Relaxed structures: I-42d CuBS2(101) on Ibam Ba2ZnBi2(010)

4 cells of CuBS2(101) on 2 of Ba2ZnBi2(010), with [10-1] along [101]; the film is strained by +2.9% and −1.6% in the plane and −0.7% along its normal. The learned potential PET-MAD placed the film on the substrate, for up to three pairs of terminations. DFT then relaxed up to 6 Å on each side of the interface, with the rest of the substrate held and the rest of the film rigid, and the same atoms of each slab alone.

The interface (40 B, 32 Ba, 32 Bi, 40 Cu, 80 S and 16 Zn atoms), relaxed in r2SCAN+rVV10:
240
Lattice="7.094 7.3039 0 -7.094 7.3039 0 0 0 61.44" pbc="T T F"
Ba 0.004 1.566 6.569
Ba -3.549 5.75 6.566
Ba 3.545 5.75 6.566
Ba 0.004 8.87 6.569
Bi -0.001 5.175 6.822
Bi -3.544 9.451 6.822
Bi 3.55 9.451 6.822
Bi -0.001 12.478 6.822
Zn -1.774 3.657 8.477
Zn 1.774 3.661 8.479
Zn -1.774 10.961 8.477
Zn 1.774 10.964 8.479
Bi 0.003 2.123 10.074
Bi -3.546 5.183 10.075
Bi 3.547 5.183 10.075
Bi 0.003 9.427 10.074
Ba 0 5.791 10.43
Ba -3.547 8.817 10.43
Ba 3.547 8.817 10.43
Ba 0 13.095 10.43
Ba 0 2.139 13.727
Ba -3.547 5.165 13.727
Ba 3.547 5.165 13.727
Ba 0 9.443 13.727
Bi 0 5.776 14.052
Bi -3.547 8.831 14.052
Bi 3.547 8.831 14.052
Bi 0 13.08 14.052
Zn -5.321 7.304 15.675
Zn -1.774 7.304 15.675
Zn 1.774 7.304 15.675
Zn 5.321 7.304 15.675
Bi 0 1.528 17.298
Bi -3.547 5.776 17.298
Bi 3.547 5.776 17.298
Bi 0 8.831 17.298
Ba 0 5.165 17.623
Ba -3.547 9.443 17.623
Ba 3.547 9.443 17.623
Ba 0 12.469 17.623
Ba 0 1.513 20.921
Ba -3.547 5.791 20.921
Ba 3.547 5.791 20.921
Ba 0 8.817 20.921
Bi 0 5.179 21.246
Bi -3.547 9.428 21.246
Bi 3.547 9.428 21.246
Bi 0 12.483 21.246
Zn -1.774 3.652 22.869
Zn 1.774 3.652 22.869
Zn -1.774 10.956 22.869
Zn 1.774 10.956 22.869
Bi 0 2.124 24.492
Bi -3.547 5.179 24.492
Bi 3.547 5.179 24.492
Bi 0 9.428 24.492
Ba 0 5.791 24.817
Ba -3.547 8.817 24.817
Ba 3.547 8.817 24.817
Ba 0 13.095 24.817
Ba -3.57 5.158 27.979
Ba 3.506 5.108 28.137
Ba -0.005 9.395 28.127
Ba -0.046 2.131 28.153
Bi -0.037 13.089 28.342
Bi 3.497 8.759 28.409
Bi -3.543 8.817 28.535
Bi -0.041 5.726 28.563
Zn 5.258 7.24 30.046
Zn -5.356 7.335 30.015
Zn -1.772 7.259 30.144
Zn 1.735 7.151 30.173
Bi -3.636 5.502 31.338
Bi -0.056 1.473 31.722
Bi 3.525 5.571 31.68
Bi -0.017 8.869 31.683
Ba -0.03 12.454 31.806
Ba 3.521 9.385 31.898
Ba -3.527 9.102 32.48
Ba -0.009 5.222 32.601
Cu -3.442 5.49 33.839
Cu 3.591 6.582 34.087
Cu -0.079 10.027 34.099
Cu 0.646 1.06 34.246
S 1.475 3.182 34.669
S -2.07 6.991 34.675
S 3.205 8.663 34.721
S -0.359 12.19 34.698
Cu 5.364 8.732 35.37
Cu 1.748 12.366 35.46
Cu -0.095 6.908 35.697
Cu -3.643 10.58 35.684
S -1.29 3.593 35.912
S -4.884 7.228 35.93
S 4.012 5.39 35.99
S 0.476 9.014 36.05
B 0.608 3.571 36.312
B -2.94 7.274 36.314
B -1.165 12.668 36.328
B 2.404 9.053 36.363
S 6.332 7.29 36.738
S 1.018 5.45 36.824
S 2.791 10.955 36.79
S -2.548 9.134 36.855
B -2.509 4.103 37.342
B 2.794 5.94 37.404
B -6.088 7.748 37.369
B -0.759 9.589 37.428
S 1.098 2.354 37.744
S -2.452 6.026 37.727
S 2.909 7.844 37.779
S -0.653 11.5 37.777
Cu -0.324 6.352 38.443
Cu 5.05 8.171 38.423
Cu 1.492 11.83 38.433
Cu -3.882 10.018 38.464
S -2.132 3.098 38.988
S 3.188 4.921 39.017
S -5.688 6.744 38.996
S -0.36 8.567 39.028
Cu 0.045 3.098 39.58
Cu -3.502 6.75 39.58
Cu 1.818 8.575 39.58
Cu -1.728 12.227 39.58
S 0.324 5.239 40.318
S 5.645 7.065 40.318
S -3.223 8.891 40.318
S 2.098 10.717 40.318
B -3.096 3.531 40.644
B 2.225 5.357 40.644
B -6.643 7.183 40.644
B -1.322 9.009 40.644
S 0.851 1.711 41.178
S -2.696 5.363 41.178
S 2.625 7.189 41.178
S -0.922 10.841 41.178
B -0.903 5.794 41.721
B 4.418 7.62 41.721
B -4.45 9.446 41.721
B 0.871 11.272 41.721
S 2.759 4.081 42.029
S -0.789 7.733 42.029
S 4.532 9.559 42.029
S 0.985 13.211 42.029
Cu -0.472 2.594 42.808
Cu -4.019 6.246 42.808
Cu 1.302 8.072 42.808
Cu -2.245 11.723 42.808
S -0.485 4.809 43.34
S 4.835 6.635 43.34
S -4.032 8.461 43.34
S 1.288 10.287 43.34
Cu 1.701 4.803 43.907
Cu -1.845 8.455 43.907
Cu 3.475 10.281 43.907
Cu -0.072 13.933 43.907
S 0.207 1.466 44.644
S -3.34 5.118 44.644
S 1.981 6.944 44.644
S -1.566 10.596 44.644
B -1.439 5.237 44.971
B 3.881 7.063 44.971
B -4.986 8.889 44.971
B 0.334 10.715 44.971
S 2.508 3.417 45.504
S -1.039 7.069 45.504
S 4.281 8.895 45.504
S 0.734 12.546 45.504
B -1.02 2.022 46.047
B -4.567 5.673 46.047
B 0.754 7.499 46.047
B -2.793 11.151 46.047
S -0.905 3.961 46.356
S 4.415 5.787 46.356
S -4.452 7.613 46.356
S 0.868 9.439 46.356
Cu 1.185 4.299 47.134
Cu -2.362 7.951 47.134
Cu 2.958 9.777 47.134
Cu -0.589 13.429 47.134
S -0.602 1.037 47.667
S -4.149 4.689 47.667
S 1.172 6.515 47.667
S -2.375 10.167 47.667
Cu -1.962 4.683 48.233
Cu 3.358 6.509 48.233
Cu -5.509 8.335 48.233
Cu -0.189 10.161 48.233
S 1.864 3.172 48.971
S -1.683 6.824 48.971
S 3.637 8.65 48.971
S 0.09 12.302 48.971
B 0.217 6.942 49.297
B 5.538 8.768 49.297
B -3.33 10.594 49.297
B 1.991 12.42 49.297
S -1.156 3.296 49.83
S 4.165 5.122 49.83
S -4.703 6.948 49.83
S 0.618 8.774 49.83
B 0.647 3.731 50.36
B -2.9 7.383 50.36
B 2.421 9.209 50.36
B -1.126 12.861 50.36
S 0.754 5.66 50.678
S 6.075 7.486 50.678
S -2.793 9.312 50.678
S 2.528 11.138 50.678
Cu -2.49 4.177 51.517
Cu 2.831 6.003 51.517
Cu -6.037 7.829 51.517
Cu -0.716 9.655 51.517
S 1.085 2.769 51.968
S -2.462 6.421 51.968
S 2.858 8.247 51.968
S -0.689 11.899 51.968
Cu -0.283 6.302 52.593
Cu 5.037 8.128 52.593
Cu -3.83 9.954 52.593
Cu 1.49 11.78 52.593
S -1.762 2.963 53.284
S 3.559 4.789 53.284
S -5.309 6.615 53.284
S 0.012 8.441 53.284
B 0.194 3.22 53.616
B -3.353 6.872 53.616
B 1.968 8.698 53.616
B -1.579 12.35 53.616
B -3.117 3.902 54.086
B 2.204 5.728 54.086
B -6.664 7.554 54.086
B -1.343 9.38 54.086
S 0.513 4.998 54.299
S 5.833 6.824 54.299
S -3.034 8.65 54.299
S 2.286 10.476 54.299
S 0.697 1.895 54.894
S -2.85 5.547 54.894
S 2.47 7.373 54.894
S -1.077 11.025 54.894

The strained slab of I-42d CuBS2(101) alone (40 B, 40 Cu and 80 S atoms), relaxed in r2SCAN+rVV10:
160
Lattice="7.094 7.3039 0 -7.094 7.3039 0 0 0 33.6" pbc="T T F"
S 1.345 3.443 6.614
S -2.202 7.095 6.614
S 3.119 8.921 6.614
S -0.428 12.573 6.614
Cu -1.759 5.052 6.774
Cu 3.562 6.878 6.774
Cu -5.306 8.704 6.774
Cu 0.015 10.53 6.774
Cu -0.162 6.853 7.617
Cu 5.159 8.679 7.617
Cu -3.708 10.505 7.617
Cu 1.612 12.331 7.617
S -1.328 3.467 8.109
S 3.992 5.293 8.109
S -4.875 7.119 8.109
S 0.445 8.945 8.109
B 0.612 3.603 8.366
B -2.936 7.255 8.366
B 2.385 9.081 8.366
B -1.162 12.733 8.366
S 0.958 5.472 8.919
S 6.279 7.298 8.919
S -2.589 9.124 8.919
S 2.732 10.95 8.919
B -2.578 4.092 9.494
B 2.743 5.918 9.494
B -6.125 7.744 9.494
B -0.804 9.57 9.494
S 1.095 2.364 9.81
S -2.452 6.015 9.81
S 2.869 7.841 9.81
S -0.678 11.493 9.81
Cu -0.344 6.353 10.559
Cu 4.976 8.179 10.559
Cu -3.891 10.005 10.559
Cu 1.429 11.831 10.559
S -2.157 3.087 11.105
S 3.164 4.913 11.105
S -5.704 6.739 11.105
S -0.383 8.565 11.105
Cu 0.028 3.081 11.671
Cu -3.519 6.733 11.671
Cu 1.802 8.559 11.671
Cu -1.745 12.211 11.671
S 0.308 5.222 12.408
S 5.628 7.048 12.408
S -3.239 8.874 12.408
S 2.081 10.7 12.408
B -3.112 3.515 12.735
B 2.208 5.341 12.735
B -6.659 7.167 12.735
B -1.339 8.993 12.735
S 0.835 1.695 13.268
S -2.712 5.346 13.268
S 2.608 7.173 13.268
S -0.939 10.824 13.268
B -0.919 5.777 13.811
B 4.401 7.603 13.811
B -4.466 9.429 13.811
B 0.854 11.255 13.811
S 2.742 4.065 14.12
S -0.805 7.717 14.12
S 4.515 9.543 14.12
S 0.968 13.195 14.12
Cu -0.488 2.577 14.898
Cu -4.035 6.229 14.898
Cu 1.285 8.055 14.898
Cu -2.262 11.707 14.898
S -0.502 4.793 15.431
S 4.819 6.619 15.431
S -4.049 8.445 15.431
S 1.272 10.271 15.431
Cu 1.685 4.787 15.997
Cu -1.862 8.439 15.997
Cu 3.458 10.265 15.997
Cu -0.089 13.916 15.997
S 0.191 1.45 16.735
S -3.356 5.102 16.735
S 1.964 6.928 16.735
S -1.583 10.58 16.735
B -1.456 5.22 17.061
B 3.865 7.046 17.061
B -5.003 8.872 17.061
B 0.318 10.698 17.061
S 2.491 3.4 17.594
S -1.056 7.052 17.594
S 4.265 8.878 17.594
S 0.718 12.53 17.594
B -1.036 2.005 18.137
B -4.583 5.657 18.137
B 0.737 7.483 18.137
B -2.81 11.135 18.137
S -0.922 3.945 18.446
S 4.399 5.77 18.446
S -4.469 7.596 18.446
S 0.852 9.422 18.446
Cu 1.168 4.283 19.225
Cu -2.379 7.935 19.225
Cu 2.942 9.761 19.225
Cu -0.605 13.413 19.225
S -0.619 1.021 19.757
S -4.165 4.673 19.757
S 1.155 6.499 19.757
S -2.392 10.15 19.757
Cu -1.979 4.666 20.323
Cu 3.342 6.492 20.323
Cu -5.526 8.318 20.323
Cu -0.205 10.144 20.323
S 1.847 3.155 21.061
S -1.7 6.808 21.061
S 3.621 8.633 21.061
S 0.074 12.285 21.061
B 0.201 6.926 21.387
B 5.521 8.752 21.387
B -3.346 10.578 21.387
B 1.974 12.404 21.387
S -1.173 3.28 21.921
S 4.148 5.106 21.921
S -4.72 6.932 21.921
S 0.601 8.758 21.921
B 0.631 3.714 22.45
B -2.916 7.366 22.45
B 2.404 9.192 22.45
B -1.143 12.844 22.45
S 0.738 5.644 22.768
S 6.058 7.47 22.768
S -2.809 9.296 22.768
S 2.511 11.122 22.768
Cu -2.506 4.161 23.607
Cu 2.814 5.987 23.607
Cu -6.053 7.812 23.607
Cu -0.733 9.638 23.607
S 1.068 2.752 24.059
S -2.479 6.404 24.059
S 2.842 8.23 24.059
S -0.705 11.882 24.059
Cu -0.3 6.285 24.683
Cu 5.021 8.111 24.683
Cu -3.847 9.937 24.683
Cu 1.474 11.763 24.683
S -1.778 2.947 25.374
S 3.542 4.773 25.374
S -5.325 6.599 25.374
S -0.005 8.425 25.374
B 0.178 3.203 25.707
B -3.369 6.855 25.707
B 1.951 8.681 25.707
B -1.596 12.333 25.707
B -3.133 3.886 26.176
B 2.187 5.712 26.176
B -6.68 7.537 26.176
B -1.36 9.364 26.176
S 0.496 4.981 26.389
S 5.817 6.807 26.389
S -3.051 8.633 26.389
S 2.27 10.459 26.389
S 0.68 1.879 26.984
S -2.867 5.531 26.984
S 2.454 7.357 26.984
S -1.093 11.009 26.984

The interface (40 B, 32 Ba, 32 Bi, 40 Cu, 80 S and 16 Zn atoms), relaxed in r2SCAN+rVV10:
240
Lattice="7.094 7.3039 0 -7.094 7.3039 0 0 0 64" pbc="T T F"
Ba 0.004 1.566 7.677
Ba -3.549 5.75 7.674
Ba 3.545 5.75 7.674
Ba 0.004 8.87 7.677
Bi -0.001 5.175 7.93
Bi -3.544 9.451 7.93
Bi 3.55 9.451 7.93
Bi -0.001 12.478 7.93
Zn -1.774 3.657 9.585
Zn 1.774 3.661 9.587
Zn -1.774 10.961 9.585
Zn 1.774 10.964 9.587
Bi 0.003 2.123 11.182
Bi -3.546 5.183 11.183
Bi 3.547 5.183 11.183
Bi 0.003 9.427 11.182
Ba 0 5.791 11.537
Ba -3.547 8.817 11.537
Ba 3.547 8.817 11.537
Ba 0 13.095 11.537
Ba 0 2.139 14.835
Ba -3.547 5.165 14.835
Ba 3.547 5.165 14.835
Ba 0 9.443 14.835
Bi 0 5.776 15.16
Bi -3.547 8.831 15.16
Bi 3.547 8.831 15.16
Bi 0 13.08 15.16
Zn -5.321 7.304 16.783
Zn -1.774 7.304 16.783
Zn 1.774 7.304 16.783
Zn 5.321 7.304 16.783
Bi 0 1.528 18.406
Bi -3.547 5.776 18.406
Bi 3.547 5.776 18.406
Bi 0 8.831 18.406
Ba 0 5.165 18.731
Ba -3.547 9.443 18.731
Ba 3.547 9.443 18.731
Ba 0 12.469 18.731
Ba 0 1.513 22.029
Ba -3.547 5.791 22.029
Ba 3.547 5.791 22.029
Ba 0 8.817 22.029
Bi 0 5.179 22.354
Bi -3.547 9.428 22.354
Bi 3.547 9.428 22.354
Bi 0 12.483 22.354
Zn -1.774 3.652 23.977
Zn 1.774 3.652 23.977
Zn -1.774 10.956 23.977
Zn 1.774 10.956 23.977
Bi 0 2.124 25.6
Bi -3.547 5.179 25.6
Bi 3.547 5.179 25.6
Bi 0 9.428 25.6
Ba 0 5.791 25.925
Ba -3.547 8.817 25.925
Ba 3.547 8.817 25.925
Ba 0 13.095 25.925
Ba -0.013 2.14 29.194
Ba -3.556 5.08 29.279
Ba 3.556 5.144 29.284
Ba 0.03 9.392 29.338
Bi -3.505 8.831 29.555
Bi -0.023 13 29.569
Bi 0.037 5.809 29.697
Bi 3.521 8.718 29.683
Zn -5.344 7.258 31.127
Zn -1.861 7.252 31.24
Zn 5.427 7.252 31.24
Zn 1.813 7.216 31.475
Bi 0.016 1.621 32.619
Bi -3.61 5.766 32.779
Bi 3.709 5.559 33.071
Ba -0.177 5.129 33.211
Bi 0.138 8.842 33.163
Ba -3.683 9.322 33.188
Ba 3.69 9.214 33.313
Ba 0.118 12.514 33.357
S 1.594 5.501 35.65
S -1.955 9.085 35.675
S 7.016 7.26 35.809
S 3.479 10.974 35.824
B 3.452 5.691 35.856
B -0.084 9.194 35.892
S 3.937 7.522 36.321
S 0.399 11.075 36.316
S -1.347 5.634 36.414
S -4.912 9.28 36.405
B -1.981 3.897 36.634
B -5.543 7.526 36.602
B 0.437 6.081 37.045
B 5.671 7.816 37.026
B -3.121 9.748 37.023
B 2.111 11.469 37.044
S 4.109 4.415 37.216
S 0.561 8.022 37.286
S -1.091 2.489 37.359
S -4.66 6.14 37.376
Cu 2.663 8.324 38.047
Cu -0.893 11.96 38.02
Cu 0.96 2.939 38.115
Cu -2.601 6.605 38.107
S 0.877 5.126 38.663
S 6.135 6.894 38.661
S -2.687 8.799 38.656
S 2.594 10.545 38.666
Cu -2.253 3.274 39.119
Cu 3.09 5.085 39.142
Cu -5.819 6.926 39.139
Cu -0.486 8.743 39.17
S 1.55 1.762 39.941
S -1.994 5.42 39.933
S 3.309 7.243 39.929
S -0.238 10.9 39.923
B -0.088 5.541 40.271
B 5.201 7.355 40.27
B -3.64 9.195 40.274
B 1.654 11.008 40.273
S -1.482 1.902 40.8
S -5.029 5.554 40.8
S 0.291 7.38 40.8
S -3.256 11.032 40.8
B 0.311 2.333 41.343
B -3.236 5.984 41.343
B 2.084 7.811 41.343
B -1.463 11.462 41.343
S 0.425 4.272 41.651
S 5.745 6.098 41.651
S -3.122 7.924 41.651
S 2.198 9.75 41.651
Cu 2.515 4.61 42.43
Cu -1.032 8.262 42.43
Cu 4.288 10.088 42.43
Cu 0.741 13.74 42.43
S 0.728 1.348 42.963
S -2.819 5 42.963
S 2.502 6.826 42.963
S -1.045 10.478 42.963
Cu -0.632 4.994 43.529
Cu 4.688 6.82 43.529
Cu -4.179 8.646 43.529
Cu 1.141 10.472 43.529
S 3.194 3.483 44.266
S -0.353 7.135 44.266
S 4.968 8.961 44.266
S 1.421 12.613 44.266
B -0.226 1.775 44.593
B -3.773 5.427 44.593
B 1.548 7.253 44.593
B -1.999 10.905 44.593
S 0.174 3.607 45.126
S -3.373 7.259 45.126
S 1.948 9.085 45.126
S -1.599 12.737 45.126
B 1.967 4.038 45.669
B -1.58 7.69 45.669
B 3.741 9.516 45.669
B 0.194 13.168 45.669
S 0.308 0.5 45.978
S -3.239 4.152 45.978
S 2.081 5.978 45.978
S -1.466 9.63 45.978
Cu -1.149 4.49 46.757
Cu 4.172 6.316 46.757
Cu -4.696 8.142 46.757
Cu 0.625 9.968 46.757
S 2.385 3.054 47.289
S -1.162 6.706 47.289
S 4.158 8.532 47.289
S 0.611 12.184 47.289
Cu -0.749 1.222 47.855
Cu -4.296 4.873 47.855
Cu 1.024 6.699 47.855
Cu -2.523 10.351 47.855
S -0.47 3.363 48.593
S 4.851 5.189 48.593
S -4.017 7.015 48.593
S 1.304 8.841 48.593
B 1.431 3.481 48.919
B -2.116 7.133 48.919
B 3.204 8.959 48.919
B -0.343 12.611 48.919
S 1.831 5.313 49.453
S -1.716 8.965 49.453
S 3.604 10.791 49.453
S 0.057 14.443 49.453
B -1.697 3.918 49.996
B 3.624 5.744 49.996
B -5.244 7.57 49.996
B 0.077 9.396 49.996
S 1.964 2.205 50.304
S -1.583 5.857 50.304
S 3.738 7.683 50.304
S 0.191 11.335 50.304
Cu 0.508 6.196 51.083
Cu 5.828 8.021 51.083
Cu -3.039 9.847 51.083
Cu 2.281 11.673 51.083
S -1.273 2.937 51.613
S 4.047 4.763 51.613
S -4.82 6.589 51.613
S 0.5 8.415 51.613
Cu 0.913 2.887 52.185
Cu -2.634 6.539 52.185
Cu 2.686 8.365 52.185
Cu -0.861 12.017 52.185
S 1.179 5.038 52.908
S 6.5 6.864 52.908
S -2.368 8.69 52.908
S 2.953 10.516 52.908
B -2.245 3.356 53.232
B 3.075 5.182 53.232
B -5.792 7.008 53.232
B -0.472 8.834 53.232
S -1.847 5.18 53.803
S 3.474 7.006 53.803
S -5.394 8.832 53.803
S -0.073 10.658 53.803
B -0.022 5.561 54.351
B 5.298 7.387 54.351
B -3.569 9.213 54.351
B 1.751 11.039 54.351
S -1.632 2.054 54.584
S 3.689 3.88 54.584
S -5.179 5.706 54.584
S 0.142 7.532 54.584
Cu 0.386 2.777 55.122
Cu -3.161 6.429 55.122
Cu 2.159 8.255 55.122
Cu -1.388 11.907 55.122
Cu 2.161 4.35 55.955
Cu -1.386 8.002 55.955
Cu 3.935 9.828 55.955
Cu 0.388 13.48 55.955
S 0.129 4.815 56.105
S 5.449 6.641 56.105
S -3.418 8.467 56.105
S 1.902 10.293 56.105

The strained slab of I-42d CuBS2(101) alone (40 B, 40 Cu and 80 S atoms), relaxed in r2SCAN+rVV10:
160
Lattice="7.094 7.3039 0 -7.094 7.3039 0 0 0 33.6" pbc="T T F"
S 1.668 5.453 6.605
S 6.988 7.279 6.605
S -1.879 9.104 6.604
S 3.441 10.931 6.604
S -1.375 5.622 7.26
S 3.946 7.448 7.261
S -4.921 9.274 7.261
S 0.4 11.099 7.261
B -2.028 3.886 7.428
B 3.292 5.712 7.428
B -5.575 7.538 7.428
B -0.254 9.363 7.428
B 0.39 5.979 7.895
B 5.711 7.805 7.896
B -3.156 9.631 7.895
B 2.165 11.457 7.896
S -1.128 2.502 8.213
S 4.193 4.328 8.213
S -4.674 6.154 8.213
S 0.646 7.98 8.213
Cu 0.939 2.887 8.973
Cu -2.608 6.539 8.973
Cu 2.713 8.365 8.973
Cu -0.834 12.016 8.973
S 0.857 5.086 9.548
S 6.178 6.912 9.548
S -2.69 8.738 9.549
S 2.63 10.564 9.549
Cu -2.24 3.251 10.023
Cu 3.081 5.077 10.023
Cu -5.787 6.903 10.023
Cu -0.466 8.729 10.023
S 1.556 1.75 10.824
S -1.991 5.402 10.825
S 3.33 7.228 10.825
S -0.218 10.879 10.824
B -0.092 5.519 11.159
B 5.229 7.345 11.159
B -3.639 9.171 11.159
B 1.682 10.997 11.159
S -1.469 1.886 11.69
S -5.016 5.538 11.69
S 0.304 7.364 11.69
S -3.243 11.016 11.69
B 0.324 2.317 12.233
B -3.223 5.969 12.233
B 2.097 7.795 12.233
B -1.45 11.446 12.233
S 0.438 4.256 12.542
S 5.758 6.082 12.542
S -3.109 7.908 12.542
S 2.212 9.734 12.542
Cu 2.528 4.594 13.32
Cu -1.019 8.246 13.32
Cu 4.302 10.072 13.32
Cu 0.755 13.724 13.32
S 0.742 1.332 13.853
S -2.805 4.984 13.853
S 2.515 6.81 13.853
S -1.032 10.462 13.853
Cu -0.619 4.978 14.419
Cu 4.702 6.804 14.419
Cu -4.166 8.63 14.419
Cu 1.155 10.456 14.419
S 3.207 3.467 15.157
S -0.34 7.119 15.157
S 4.981 8.945 15.157
S 1.434 12.597 15.157
B -0.213 1.76 15.483
B -3.76 5.412 15.483
B 1.561 7.237 15.483
B -1.986 10.889 15.483
S 0.187 3.591 16.017
S -3.36 7.243 16.017
S 1.961 9.069 16.017
S -1.586 12.721 16.017
B 1.98 4.022 16.56
B -1.567 7.674 16.56
B 3.754 9.5 16.56
B 0.207 13.152 16.56
S 0.321 0.484 16.868
S -3.226 4.136 16.868
S 2.095 5.962 16.868
S -1.452 9.614 16.868
Cu -1.136 4.474 17.647
Cu 4.185 6.3 17.647
Cu -4.683 8.126 17.647
Cu 0.638 9.952 17.647
S 2.398 3.038 18.179
S -1.149 6.69 18.179
S 4.171 8.516 18.179
S 0.625 12.168 18.179
Cu -0.736 1.206 18.745
Cu -4.283 4.857 18.745
Cu 1.038 6.684 18.745
Cu -2.509 10.335 18.745
S -0.457 3.347 19.483
S 4.864 5.173 19.483
S -4.004 6.999 19.483
S 1.317 8.825 19.483
B 1.444 3.465 19.809
B -2.103 7.117 19.809
B 3.217 8.943 19.809
B -0.33 12.595 19.809
S 1.844 5.297 20.343
S -1.703 8.949 20.343
S 3.618 10.775 20.343
S 0.071 14.427 20.343
B -1.684 3.902 20.886
B 3.637 5.728 20.886
B -5.231 7.554 20.886
B 0.09 9.38 20.886
S 1.978 2.189 21.195
S -1.569 5.841 21.195
S 3.751 7.667 21.195
S 0.204 11.319 21.195
Cu 0.521 6.18 21.973
Cu 5.841 8.005 21.973
Cu -3.026 9.831 21.973
Cu 2.294 11.658 21.973
S -1.26 2.921 22.503
S 4.06 4.747 22.503
S -4.807 6.573 22.503
S 0.513 8.399 22.503
Cu 0.926 2.871 23.075
Cu -2.621 6.523 23.075
Cu 2.699 8.349 23.075
Cu -0.848 12.001 23.075
S 1.193 5.023 23.799
S 6.513 6.849 23.799
S -2.354 8.675 23.799
S 2.966 10.501 23.799
B -2.232 3.34 24.123
B 3.088 5.166 24.123
B -5.779 6.992 24.123
B -0.459 8.818 24.123
S -1.833 5.165 24.693
S 3.487 6.99 24.693
S -5.38 8.816 24.693
S -0.06 10.642 24.693
B -0.009 5.545 25.242
B 5.312 7.371 25.242
B -3.556 9.197 25.242
B 1.764 11.023 25.242
S -1.619 2.038 25.474
S 3.702 3.864 25.474
S -5.166 5.69 25.474
S 0.155 7.516 25.474
Cu 0.399 2.761 26.012
Cu -3.148 6.413 26.012
Cu 2.172 8.239 26.012
Cu -1.375 11.891 26.012
Cu 2.175 4.334 26.846
Cu -1.373 7.986 26.846
Cu 3.948 9.812 26.846
Cu 0.401 13.464 26.846
S 0.142 4.799 26.996
S 5.463 6.625 26.996
S -3.405 8.451 26.996
S 1.916 10.277 26.996
